Relaxed point defects in CdBe4Te5 (I-4m2)

Each is one defect in a periodic cell, named by the atoms that it adds and removes. Nearby atoms may have rearranged, and its site needn't be the most stable one. Unless it was free, the lattice is the bulk crystal's, which may come from another functional.

Ag in place of one Cd atom (AgBe72Cd17Te90, atomic moments summing to 0.7 μB), relaxed in r2SCAN+rVV10:
180
Lattice="-12.2219 -12.2219 0 -2.037 -10.1849 14.8058 -16.2958 8.1479 0" pbc="T T T"
Ag -12.226 -12.224 0.009
Cd -8.154 -8.155 0.001
Cd -16.309 -4.064 0.001
Cd -12.226 -4.109 0.001
Cd -20.376 0.004 0
Cd -16.3 0.036 -0.001
Cd -12.214 -0.006 -0.001
Cd -12.233 4.085 0.001
Te -12.188 -10.267 1.911
Te -16.279 -10.191 1.885
Te -12.217 -6.172 1.873
Te -24.458 -6.098 1.885
Te -20.372 -6.108 1.885
Te -16.296 -6.105 1.882
Te -8.146 -6.111 1.886
Te -12.218 -2.056 1.881
Te -24.438 -2.042 1.89
Te -20.367 -2.035 1.886
Te -16.296 -2.012 1.88
Te -8.15 -2.036 1.887
Te -4.082 -2.029 1.894
Te -20.368 2.045 1.885
Te -12.219 2.033 1.883
Te -8.142 2.035 1.885
Te -16.298 2.1 1.87
Te -16.327 6.194 1.916
Be -18.321 -10.188 3.238
Be -14.233 -10.199 3.238
Be -26.502 -6.095 3.24
Be -22.415 -6.104 3.237
Be -18.333 -6.108 3.241
Be -14.254 -6.119 3.234
Be -10.183 -6.117 3.241
Be -6.109 -6.108 3.243
Be -22.404 -2.036 3.243
Be -18.332 -2.03 3.242
Be -14.257 -2.034 3.236
Be -10.182 -2.039 3.244
Be -6.114 -2.035 3.245
Be -18.331 2.049 3.24
Be -14.261 2.048 3.232
Be -10.18 2.037 3.24
Be -10.174 -10.18 3.255
Be -2.047 -2.038 3.257
Te -18.333 -12.22 4.637
Te -26.484 -8.144 4.629
Te -22.41 -8.144 4.625
Te -18.329 -8.147 4.628
Te -14.252 -8.15 4.631
Te -10.182 -8.141 4.645
Te -6.11 -8.144 4.632
Te -22.406 -4.073 4.635
Te -18.332 -4.069 4.63
Te -14.258 -4.075 4.624
Te -10.186 -4.076 4.632
Te -6.115 -4.071 4.635
Te -2.042 -4.075 4.646
Te -18.333 0.009 4.63
Te -14.259 0.007 4.625
Te -10.184 0 4.631
Te -14.266 -12.219 4.653
Te -10.177 -12.217 4.65
Be -20.368 -12.221 6.022
Be -16.3 -12.222 6.029
Be -12.219 -12.221 6.025
Be -16.292 -8.155 6.015
Be -28.515 -8.147 6.02
Be -24.444 -8.144 6.014
Be -20.37 -8.149 6.012
Be -12.22 -8.148 6.023
Be -8.143 -8.148 6.024
Be -24.438 -4.075 6.027
Be -20.369 -4.075 6.019
Be -16.295 -4.077 6.016
Be -12.222 -4.075 6.017
Be -8.148 -4.076 6.023
Be -4.079 -4.074 6.025
Be -20.371 0.003 6.02
Be -16.294 0.002 6.017
Be -12.22 0.003 6.018
Te -16.297 -14.259 7.409
Te -12.22 -14.259 7.408
Te -24.44 -10.181 7.397
Te -20.367 -10.183 7.402
Te -16.299 -10.184 7.408
Te -12.221 -10.183 7.408
Te -8.145 -10.186 7.404
Te -24.442 -6.115 7.402
Te -20.371 -6.116 7.396
Te -16.294 -6.115 7.397
Te -12.221 -6.108 7.405
Te -8.147 -6.112 7.407
Te -4.074 -6.111 7.405
Te -20.369 -2.037 7.397
Te -16.292 -2.037 7.395
Te -12.219 -2.038 7.399
Te -8.147 -2.038 7.405
Te -16.294 2.039 7.401
Be -18.331 -14.264 8.794
Be -14.258 -14.259 8.792
Be -10.181 -14.261 8.79
Be -26.475 -10.184 8.784
Be -22.404 -10.184 8.787
Be -18.333 -10.185 8.793
Be -14.26 -10.183 8.791
Be -10.181 -10.185 8.79
Be -6.109 -10.185 8.787
Be -22.406 -6.115 8.785
Be -18.334 -6.111 8.782
Be -14.261 -6.109 8.789
Be -10.183 -6.111 8.793
Be -6.108 -6.117 8.792
Be -2.034 -6.115 8.787
Be -18.331 -2.037 8.783
Be -14.256 -2.038 8.785
Be -10.184 -2.037 8.79
Te -18.331 -16.302 10.177
Te -14.258 -16.298 10.171
Te -26.471 -12.219 10.157
Te -22.407 -12.221 10.171
Te -18.332 -12.224 10.176
Te -14.257 -12.22 10.177
Te -10.182 -12.222 10.173
Te -6.106 -8.153 10.173
Te -26.479 -8.149 10.172
Te -22.403 -8.15 10.172
Te -18.331 -8.144 10.172
Te -14.259 -8.144 10.176
Te -10.181 -8.15 10.175
Te -22.414 -4.08 10.158
Te -18.336 -4.076 10.159
Te -14.262 -4.07 10.17
Te -10.188 -4.072 10.177
Te -18.326 0 10.164
Be -20.369 -16.297 11.567
Be -16.291 -16.307 11.571
Be -12.221 -16.299 11.566
Be -28.502 -12.228 11.554
Be -24.446 -12.225 11.564
Be -20.371 -12.222 11.566
Be -16.294 -12.221 11.568
Be -12.217 -12.22 11.566
Be -8.142 -12.218 11.563
Be -8.138 -8.155 11.568
Be -4.062 -8.182 11.568
Be -24.44 -8.148 11.564
Be -20.366 -8.143 11.566
Be -16.297 -8.135 11.571
Be -12.218 -8.145 11.566
Be -20.383 -4.065 11.551
Be -12.23 -4.067 11.568
Be -16.307 -4.039 11.566
Te -16.29 -18.352 12.919
Te -12.223 -18.336 12.915
Te -24.483 -14.256 12.929
Te -20.385 -14.259 12.922
Te -16.305 -14.263 12.924
Te -12.225 -14.26 12.919
Te -8.148 -14.257 12.916
Te -24.447 -10.186 12.917
Te -20.372 -10.183 12.918
Te -16.295 -10.18 12.923
Te -12.211 -10.183 12.923
Te -8.114 -10.189 12.928
Te -4.003 -10.213 12.908
Te -20.371 -6.105 12.913
Te -16.305 -6.09 12.918
Te -12.226 -6.109 12.92
Te -8.147 -6.114 12.918
Te -16.376 -2.009 12.907
Cd -14.253 -18.442 14.802
Cd -18.326 -18.342 14.803
Cd -26.579 -14.25 14.786
Cd -22.438 -14.257 14.802
Cd -10.183 -14.259 14.804
Cd -6.107 -14.246 14.804
Cd -10.158 -10.185 14.801
Cd -6.022 -10.192 14.789
Cd -10.186 -6.111 14.804
Cd -18.341 -5.999 14.8

Li in place of one Be atom (Be71Cd18LiTe90, charge -1), relaxed in r2SCAN+rVV10:
180
Lattice="-12.2219 -12.2219 0 -2.037 -10.1849 14.8058 -16.2958 8.1479 0" pbc="T T T"
Cd -12.226 -12.219 0.007
Cd -16.299 -8.149 -0.001
Cd -12.223 -8.14 0.004
Cd -8.162 -8.139 0.002
Cd -24.447 -4.073 0.007
Cd -12.236 -4.113 0.01
Cd -8.144 -4.11 0.009
Cd -12.236 0.039 0.01
Cd -8.143 0.034 0.004
Cd -16.291 4.074 0.001
Cd -12.21 4.062 0.005
Cd -8.152 4.063 0
Te -16.29 -10.186 1.885
Te -12.219 -10.182 1.887
Te -24.446 -6.108 1.885
Te -20.367 -6.107 1.876
Te -16.294 -6.108 1.879
Te -12.235 -6.129 1.913
Te -8.138 -6.124 1.91
Te -24.441 -2.041 1.886
Te -20.363 -2.031 1.88
Te -16.295 -2.036 1.876
Te -12.229 -2.037 1.865
Te -8.151 -2.038 1.864
Te -4.075 -2.034 1.878
Te -20.366 2.045 1.879
Te -16.298 2.037 1.885
Te -12.234 2.052 1.913
Te -8.139 2.052 1.906
Te -16.298 6.107 1.886
Be -18.327 -10.173 3.245
Be -14.256 -10.19 3.245
Be -10.182 -10.188 3.245
Be -26.482 -6.104 3.245
Be -22.403 -6.107 3.232
Be -18.331 -6.103 3.233
Be -6.103 -6.119 3.246
Be -22.4 -2.037 3.237
Be -18.326 -2.03 3.236
Be -14.253 -2.035 3.232
Be -10.19 -2.039 3.22
Be -6.122 -2.035 3.226
Be -2.042 -2.033 3.241
Be -18.332 2.046 3.239
Be -10.183 2.043 3.245
Be -14.266 -6.126 3.255
Be -10.186 -6.123 3.251
Be -14.266 2.052 3.255
Te -18.337 -12.22 4.624
Te -14.262 -12.223 4.638
Te -10.181 -12.22 4.639
Te -14.262 -8.158 4.643
Te -10.185 -8.158 4.642
Te -6.097 -8.151 4.632
Te -26.49 -8.137 4.64
Te -22.404 -8.139 4.627
Te -18.332 -8.136 4.627
Te -22.4 -4.073 4.624
Te -18.332 -4.067 4.626
Te -14.258 -4.073 4.629
Te -10.188 -4.074 4.622
Te -6.119 -4.073 4.622
Te -2.039 -4.068 4.634
Te -18.329 0.006 4.627
Te -14.261 0.002 4.632
Te -10.187 -0.003 4.622
Be -20.373 -12.223 6.009
Be -16.306 -12.225 6.018
Be -12.221 -12.223 6.031
Be -12.221 -8.167 6.035
Be -28.522 -8.127 6.035
Be -24.437 -8.149 6.011
Be -20.368 -8.146 6.011
Be -16.305 -8.144 6.018
Be -8.135 -8.147 6.014
Be -24.433 -4.074 6.019
Be -20.365 -4.074 6.013
Be -16.293 -4.074 6.014
Be -12.219 -4.078 6.015
Be -8.154 -4.078 6.011
Be -4.087 -4.078 6.01
Be -20.36 0.002 6.02
Be -16.295 0.007 6.019
Be -12.22 0.001 6.013
Te -16.317 -14.274 7.386
Te -12.224 -14.249 7.421
Te -24.447 -10.186 7.399
Te -20.38 -10.184 7.389
Te -16.316 -10.176 7.385
Te -12.222 -10.196 7.418
Te -8.128 -10.175 7.387
Te -24.423 -6.122 7.385
Te -20.36 -6.112 7.392
Te -16.29 -6.107 7.402
Te -12.217 -6.115 7.399
Te -8.146 -6.11 7.401
Te -4.073 -6.113 7.405
Te -20.357 -2.037 7.394
Te -16.292 -2.036 7.395
Te -12.223 -2.038 7.395
Te -8.157 -2.039 7.39
Te -16.299 2.043 7.402
Be -18.346 -14.262 8.778
Be -14.291 -14.245 8.788
Be -10.154 -14.243 8.787
Be -26.483 -10.175 8.79
Be -22.41 -10.177 8.781
Be -18.345 -10.189 8.775
Be -14.289 -10.204 8.787
Be -10.154 -10.203 8.788
Be -6.096 -10.186 8.779
Be -22.393 -6.11 8.777
Be -18.327 -6.12 8.784
Be -14.251 -6.121 8.791
Be -10.181 -6.118 8.793
Be -6.11 -6.113 8.788
Be -2.036 -6.107 8.797
Be -18.325 -2.043 8.784
Be -14.256 -2.039 8.782
Be -10.187 -2.037 8.78
Te -14.368 -12.225 10.119
Te -10.078 -12.222 10.119
Te -18.335 -16.297 10.168
Te -14.26 -16.301 10.177
Te -26.485 -12.225 10.162
Te -22.425 -12.217 10.16
Te -18.383 -12.224 10.158
Te -26.482 -8.15 10.176
Te -18.335 -8.155 10.168
Te -6.106 -8.151 10.169
Te -22.403 -8.143 10.168
Te -14.258 -8.147 10.175
Te -10.182 -8.145 10.176
Te -22.358 -4.074 10.16
Te -18.312 -4.082 10.167
Te -14.251 -4.073 10.165
Te -10.179 -4.066 10.167
Te -18.336 -0.012 10.169
Be -16.336 -12.226 11.515
Be -8.109 -12.219 11.516
Be -12.222 -16.37 11.599
Be -20.368 -16.298 11.565
Be -16.294 -16.292 11.564
Be -28.519 -12.277 11.562
Be -24.454 -12.194 11.559
Be -20.397 -12.224 11.558
Li -12.223 -12.224 11.637
Be -16.293 -8.165 11.561
Be -8.146 -8.154 11.563
Be -24.445 -8.132 11.56
Be -20.368 -8.147 11.563
Be -12.22 -8.076 11.597
Be -4.072 -8.147 11.568
Be -20.342 -4.073 11.56
Be -16.281 -4.101 11.565
Be -12.216 -4.022 11.561
Te -12.229 -18.42 12.921
Te -16.297 -18.33 12.923
Te -20.372 -14.261 12.92
Te -16.303 -14.251 12.904
Te -24.454 -14.216 12.919
Te -8.148 -14.243 12.904
Te -24.455 -10.164 12.92
Te -20.374 -10.186 12.917
Te -16.303 -10.202 12.904
Te -8.143 -10.194 12.904
Te -4.073 -10.185 12.922
Te -20.365 -6.109 12.92
Te -16.285 -6.134 12.923
Te -8.15 -6.115 12.921
Te -12.219 -6.026 12.92
Te -16.296 -2.079 12.926
Te -12.225 -14.445 13.019
Te -12.226 -10.002 13.016
Cd -22.411 -14.254 14.801
Cd -18.324 -14.259 14.796
Cd -6.12 -14.252 14.791
Cd -22.414 -10.177 14.802
Cd -18.329 -10.183 14.795
Cd -6.121 -10.18 14.8

Sn in place of one Te atom (Be36Cd9SnTe44, charge +2), loosely relaxed in r2SCAN+rVV10:
90
Lattice="12.2219 0 0 0 12.2219 0 6.1109 6.1109 14.8058" pbc="T T T"
Te 3.993 6.046 1.807
Te 4.076 1.991 1.894
Te 8.169 2.029 1.906
Te 12.231 2.034 1.881
Te 8.123 6.1 1.923
Te 12.19 6.108 1.875
Te 4.105 10.138 1.934
Te 8.166 10.166 1.929
Te 12.247 10.188 1.879
Be 5.977 5.995 3.127
Be 6.131 10.404 3.144
Be 2.031 2.025 3.237
Be 6.115 2.04 3.213
Be 2.003 6.057 3.217
Be 10.22 2.044 3.253
Be 10.195 6.102 3.266
Be 2.039 10.217 3.254
Be 10.243 10.206 3.268
Sn 6.522 8.066 4.334
Te 2.026 4.057 4.625
Te 6.1 4.065 4.629
Te 10.189 4.074 4.64
Te 2.028 8.132 4.586
Te 10.244 8.156 4.638
Te 2.042 12.227 4.641
Te 10.204 12.231 4.643
Te 6.136 12.238 4.676
Be 4.054 4.044 5.988
Be 8.155 4.09 6.009
Be 12.225 4.064 6.022
Be 4.064 12.243 6.006
Be 8.193 12.25 6.04
Be 12.236 12.232 6.03
Be 12.25 8.149 6.058
Be 8.268 8.242 6.073
Be 3.63 8.135 6.315
Te 4.104 6.08 7.39
Te 8.136 6.145 7.366
Te 12.23 6.102 7.401
Te 4.123 10.193 7.39
Te 8.183 10.222 7.436
Te 12.243 10.191 7.409
Te 4.078 14.258 7.403
Te 8.155 14.283 7.402
Te 12.228 14.259 7.407
Be 6.139 6.126 8.794
Be 10.192 6.124 8.777
Be 14.25 6.105 8.802
Be 6.154 10.179 8.813
Be 10.221 10.205 8.815
Be 14.263 10.188 8.805
Be 6.121 14.267 8.78
Be 10.196 14.27 8.786
Be 14.26 14.259 8.785
Te 6.114 8.142 10.174
Te 10.193 8.146 10.165
Te 14.271 8.143 10.172
Te 6.12 12.232 10.163
Te 10.199 12.238 10.177
Te 14.276 12.223 10.172
Te 6.118 16.303 10.16
Te 10.185 16.308 10.155
Te 14.271 16.293 10.166
Be 8.154 16.297 11.549
Be 12.226 16.304 11.544
Be 8.158 8.139 11.551
Be 12.229 8.15 11.555
Be 16.303 8.156 11.568
Be 8.158 12.226 11.556
Be 12.231 12.228 11.559
Be 16.312 12.232 11.561
Be 16.303 16.301 11.556
Te 8.141 6.101 12.908
Te 12.217 6.101 12.916
Te 16.306 6.11 12.912
Te 8.124 10.174 12.882
Te 12.221 10.181 12.908
Te 16.31 10.197 12.915
Te 8.15 14.265 12.906
Te 12.234 14.269 12.905
Te 16.316 14.268 12.916
Cd 10.15 10.092 14.745
Cd 6.118 6.119 14.799
Cd 14.266 6.154 14.774
Cd 6.125 10.176 14.802
Cd 14.266 10.156 14.776
Cd 10.187 14.245 14.777
Cd 14.276 14.231 14.783
Cd 6.132 14.26 14.802
Cd 10.171 18.306 14.786

Sn in place of one Te atom (Be36Cd9SnTe44), relaxed in r2SCAN+rVV10:
90
Lattice="12.2219 0 0 0 12.2219 0 6.1109 6.1109 14.8058" pbc="T T T"
Cd 4.081 8.109 0.028
Cd 4.097 12.068 0.068
Te 4.05 6.01 1.844
Te 8.14 6.058 1.847
Te 4.07 1.948 1.885
Te 8.142 2.002 1.884
Te 12.222 2.046 1.89
Te 12.215 6.113 1.875
Te 8.221 10.153 1.917
Te 12.311 10.204 1.885
Te 4.231 10.04 2.092
Be 2.036 2.02 3.248
Be 6.108 2.002 3.237
Be 10.183 2.043 3.238
Be 6.098 6.037 3.204
Be 2.034 6.103 3.23
Be 10.17 6.113 3.21
Be 10.274 10.208 3.242
Be 2.086 10.161 3.307
Be 6.303 10.34 3.318
Te 6.092 4.022 4.606
Te 2.028 4.067 4.622
Te 10.176 4.085 4.616
Te 10.22 8.165 4.591
Te 10.21 12.238 4.638
Sn 5.999 7.941 4.667
Te 1.982 8.125 4.653
Te 2.045 12.219 4.654
Te 6.141 12.247 4.718
Be 8.177 8.334 5.862
Be 4.064 4.079 6.008
Be 8.128 4.1 5.981
Be 12.211 4.081 6.007
Be 4.013 8.187 5.99
Be 12.201 8.155 6.016
Be 12.231 12.23 6.036
Be 4.063 12.223 6.062
Be 8.195 12.267 6.056
Te 8.065 6.203 7.274
Te 4.043 6.118 7.386
Te 12.195 6.117 7.393
Te 4.047 10.19 7.428
Te 8.154 10.225 7.405
Te 12.216 10.192 7.413
Te 4.067 14.275 7.413
Te 8.156 14.308 7.408
Te 12.22 14.274 7.405
Be 6.085 6.131 8.741
Be 10.135 6.151 8.725
Be 14.239 6.115 8.776
Be 6.104 10.197 8.78
Be 10.186 10.21 8.791
Be 14.249 10.206 8.806
Be 6.113 14.282 8.783
Be 10.187 14.287 8.79
Be 14.25 14.273 8.795
Te 10.163 16.339 10.143
Te 6.113 8.142 10.153
Te 14.24 8.145 10.171
Te 10.171 8.152 10.153
Te 6.113 12.244 10.166
Te 10.185 12.244 10.175
Te 14.245 12.241 10.188
Te 6.11 16.322 10.156
Te 14.245 16.31 10.171
Be 16.295 8.153 11.534
Be 16.291 16.311 11.548
Be 8.147 8.139 11.552
Be 12.207 8.15 11.562
Be 8.15 12.237 11.562
Be 12.212 12.235 11.577
Be 16.295 12.239 11.557
Be 8.142 16.311 11.555
Be 12.205 16.319 11.551
Te 8.181 6.101 12.94
Te 12.214 6.102 12.939
Te 16.293 6.122 12.901
Te 8.137 10.178 12.889
Te 12.212 10.179 12.914
Te 16.297 10.183 12.885
Te 8.159 14.279 12.924
Te 12.207 14.283 12.916
Te 16.289 14.279 12.915
Cd 6.111 6.128 14.796
Cd 10.155 10.094 14.782
Cd 14.28 10.143 14.777
Cd 6.107 10.193 14.794
Cd 14.246 14.223 14.802
Cd 6.109 14.271 14.803
Cd 14.275 18.305 14.799

Sn in place of one Te atom (Be36Cd9SnTe44, charge +1, atomic moments summing to 0.6 μB), loosely relaxed in r2SCAN+rVV10:
90
Lattice="12.2219 0 0 0 12.2219 0 6.1109 6.1109 14.8058" pbc="T T T"
Cd 4.069 12.196 0.005
Te 8.239 6.069 1.826
Te 4.067 2.01 1.888
Te 8.153 2.003 1.886
Te 12.229 2.043 1.888
Te 4.136 6.105 1.913
Te 12.281 6.107 1.875
Te 8.147 10.132 1.926
Te 12.228 10.198 1.88
Te 4.077 10.126 1.952
Be 6.244 6.006 3.146
Be 6.121 10.503 3.068
Be 6.112 2.032 3.206
Be 10.199 2.034 3.241
Be 10.248 6.092 3.223
Be 2.032 2.042 3.254
Be 2.073 6.118 3.259
Be 2.009 10.194 3.285
Be 10.215 10.199 3.261
Te 2.046 4.08 4.636
Te 6.132 4.052 4.629
Te 10.204 4.069 4.624
Te 10.225 8.139 4.602
Te 1.996 8.154 4.647
Te 2.025 12.232 4.646
Te 10.193 12.228 4.639
Sn 6.019 7.946 4.747
Te 6.106 12.234 4.689
Be 4.076 4.087 6.014
Be 8.172 4.066 6.004
Be 12.23 4.075 6.022
Be 3.989 8.242 6.024
Be 8.269 8.155 5.981
Be 12.216 8.154 6.03
Be 4.036 12.239 6.049
Be 8.178 12.226 6.032
Be 12.219 12.23 6.036
Te 4.073 6.134 7.38
Te 8.123 6.12 7.361
Te 12.216 6.114 7.399
Te 4.036 10.22 7.441
Te 8.127 10.17 7.377
Te 12.206 10.191 7.408
Te 4.074 14.28 7.409
Te 8.152 14.264 7.401
Te 12.222 14.266 7.408
Be 6.101 6.126 8.772
Be 10.186 6.124 8.774
Be 14.248 6.129 8.783
Be 6.097 10.186 8.784
Be 10.178 10.185 8.784
Be 14.231 10.208 8.813
Be 6.115 14.268 8.784
Be 10.187 14.264 8.785
Be 14.254 14.274 8.791
Te 6.118 8.147 10.165
Te 10.174 8.146 10.164
Te 14.247 8.153 10.176
Te 6.114 12.23 10.163
Te 10.175 12.223 10.163
Te 14.248 12.242 10.182
Te 6.113 16.309 10.158
Te 10.173 16.309 10.154
Te 14.26 16.313 10.163
Be 16.298 8.148 11.546
Be 12.214 16.313 11.543
Be 8.152 8.148 11.566
Be 12.212 8.148 11.564
Be 8.147 12.226 11.56
Be 12.212 12.225 11.559
Be 16.296 12.232 11.555
Be 8.148 16.302 11.556
Be 16.298 16.306 11.55
Te 8.149 6.105 12.924
Te 12.217 6.102 12.93
Te 16.298 6.112 12.911
Te 8.156 10.189 12.913
Te 12.218 10.184 12.914
Te 16.319 10.182 12.889
Te 8.147 14.266 12.915
Te 12.21 14.273 12.896
Te 16.303 14.273 12.91
Cd 6.108 6.127 14.802
Cd 14.287 10.127 14.759
Cd 6.117 10.182 14.798
Cd 10.185 10.174 14.803
Cd 10.192 14.226 14.79
Cd 14.245 14.238 14.768
Cd 6.112 14.263 14.803
Cd 14.269 18.312 14.794

Sn in place of one Te atom (Be72Cd18SnTe89, charge -2), relaxed in r2SCAN+rVV10:
180
Lattice="-12.2219 -12.2219 0 -2.037 -10.1849 14.8058 -16.2958 8.1479 0" pbc="T T T"
Cd -16.289 -4.102 0
Cd -12.219 -4.113 0.023
Cd -4.072 -4.054 0.002
Cd -16.3 -0.012 0.003
Cd -16.3 4.113 0.025
Cd -12.226 -11.93 0.088
Cd -12.226 -8.439 0.089
Te -16.344 -10.186 1.893
Te -24.46 -6.091 1.883
Te -20.368 -6.111 1.882
Te -16.278 -6.13 1.883
Te -12.219 -6.118 1.885
Te -8.163 -6.12 1.882
Te -16.272 -2.051 1.883
Te -24.396 -2.035 1.895
Te -20.332 -2.034 1.881
Te -12.215 -2.023 1.875
Te -8.147 -2.038 1.879
Te -4.061 -2.024 1.886
Te -20.374 2.043 1.883
Te -16.306 2.024 1.88
Te -8.185 2.036 1.877
Te -12.244 2.05 1.877
Te -16.299 6.119 1.887
Sn -12.222 -10.186 2.069
Be -18.364 -10.184 3.223
Be -14.277 -10.187 3.222
Be -10.166 -10.183 3.221
Be -26.513 -6.112 3.244
Be -22.417 -6.102 3.228
Be -18.319 -6.116 3.23
Be -14.225 -6.109 3.245
Be -10.214 -6.106 3.244
Be -6.123 -6.112 3.233
Be -22.375 -2.034 3.225
Be -18.306 -2.041 3.24
Be -14.241 -2.038 3.245
Be -10.185 -2.034 3.238
Be -6.103 -2.031 3.231
Be -2.008 -2.042 3.248
Be -18.335 2.036 3.244
Be -14.275 2.038 3.242
Be -10.211 2.043 3.234
Te -18.343 -12.22 4.631
Te -14.286 -12.232 4.646
Te -10.161 -12.229 4.643
Te -26.482 -8.156 4.636
Te -22.415 -8.143 4.625
Te -18.34 -8.148 4.631
Te -14.282 -8.14 4.645
Te -10.158 -8.138 4.642
Te -6.107 -8.145 4.633
Te -22.401 -4.073 4.63
Te -18.325 -4.078 4.632
Te -14.255 -4.067 4.639
Te -10.181 -4.063 4.634
Te -6.116 -4.07 4.627
Te -2.043 -4.084 4.641
Te -18.329 -0.003 4.634
Te -14.258 0.001 4.633
Te -10.192 0.007 4.627
Be -20.373 -12.218 6.014
Be -16.293 -12.241 6.022
Be -12.221 -12.222 5.989
Be -28.518 -8.151 6.02
Be -24.449 -8.154 6.016
Be -12.218 -8.151 5.989
Be -20.374 -8.147 6.01
Be -16.289 -8.132 6.022
Be -8.155 -8.13 6.024
Be -24.449 -4.093 6.02
Be -20.369 -4.08 6.014
Be -16.288 -4.071 6.022
Be -12.216 -4.074 6.018
Be -8.151 -4.065 6.019
Be -4.078 -4.081 6.02
Be -20.372 -0.002 6.017
Be -16.292 0.001 6.023
Be -12.221 -0.002 6.021
Te -16.311 -14.269 7.411
Te -12.22 -14.256 7.394
Te -24.436 -10.188 7.403
Te -20.369 -10.183 7.403
Te -16.303 -10.187 7.398
Te -12.223 -10.187 7.388
Te -8.146 -10.188 7.394
Te -24.433 -6.125 7.405
Te -20.374 -6.118 7.4
Te -16.303 -6.105 7.41
Te -12.216 -6.116 7.395
Te -8.14 -6.097 7.41
Te -4.079 -6.115 7.404
Te -20.374 -2.043 7.397
Te -16.295 -2.036 7.404
Te -12.218 -2.038 7.405
Te -8.152 -2.028 7.404
Te -16.292 2.036 7.406
Be -18.342 -14.262 8.792
Be -14.257 -14.261 8.775
Be -10.181 -14.26 8.778
Be -26.472 -10.188 8.788
Be -22.403 -10.19 8.794
Be -18.328 -10.186 8.788
Be -14.257 -10.186 8.773
Be -10.187 -10.185 8.774
Be -6.121 -10.188 8.784
Be -22.409 -6.123 8.791
Be -18.336 -6.108 8.787
Be -14.25 -6.111 8.777
Be -10.183 -6.109 8.786
Be -6.114 -6.109 8.796
Be -2.038 -6.114 8.786
Be -18.336 -2.036 8.786
Be -14.254 -2.037 8.789
Be -10.184 -2.038 8.794
Te -18.343 -16.289 10.17
Te -14.257 -16.288 10.155
Te -26.474 -12.223 10.166
Te -22.406 -12.225 10.181
Te -18.335 -12.222 10.176
Te -14.259 -12.221 10.164
Te -10.186 -12.22 10.167
Te -22.403 -8.157 10.181
Te -6.118 -8.151 10.165
Te -26.471 -8.142 10.16
Te -18.333 -8.149 10.173
Te -14.257 -8.149 10.165
Te -10.183 -8.149 10.17
Te -22.416 -4.085 10.161
Te -18.339 -4.08 10.16
Te -14.251 -4.082 10.162
Te -10.185 -4.074 10.179
Te -18.337 -0.001 10.158
Be -12.213 -16.304 11.547
Be -16.29 -4.066 11.549
Be -20.368 -16.306 11.574
Be -16.3 -16.3 11.552
Be -28.511 -12.221 11.559
Be -24.449 -12.222 11.576
Be -20.369 -12.227 11.573
Be -16.292 -12.224 11.566
Be -12.222 -12.224 11.562
Be -8.149 -12.218 11.564
Be -24.446 -8.156 11.571
Be -8.144 -8.152 11.57
Be -20.366 -8.149 11.575
Be -16.292 -8.142 11.564
Be -12.22 -8.144 11.559
Be -4.085 -8.148 11.563
Be -20.381 -4.067 11.555
Be -12.225 -4.066 11.57
Te -16.251 -18.316 12.881
Te -12.275 -18.319 12.878
Te -24.483 -14.258 12.934
Te -20.376 -14.264 12.927
Te -16.289 -14.257 12.916
Te -12.231 -14.26 12.909
Te -8.151 -14.259 12.918
Te -24.488 -10.185 12.934
Te -20.38 -10.19 12.928
Te -16.299 -10.182 12.917
Te -12.218 -10.182 12.915
Te -8.115 -10.189 12.929
Te -4.033 -10.2 12.884
Te -20.366 -6.111 12.918
Te -16.306 -6.108 12.914
Te -12.222 -6.109 12.92
Te -8.117 -6.117 12.931
Te -16.347 -2.05 12.878
Cd -18.24 -18.366 14.796
Cd -10.293 -18.359 14.801
Cd -22.389 -18.333 14.797
Cd -22.435 -14.256 14.801
Cd -10.197 -14.275 14.804
Cd -26.584 -14.223 14.798
Cd -22.441 -10.178 14.802
Cd -14.256 -10.175 14.802
Cd -10.163 -10.189 14.796
Cd -6.02 -10.159 14.8
Cd -14.269 -6.081 14.803
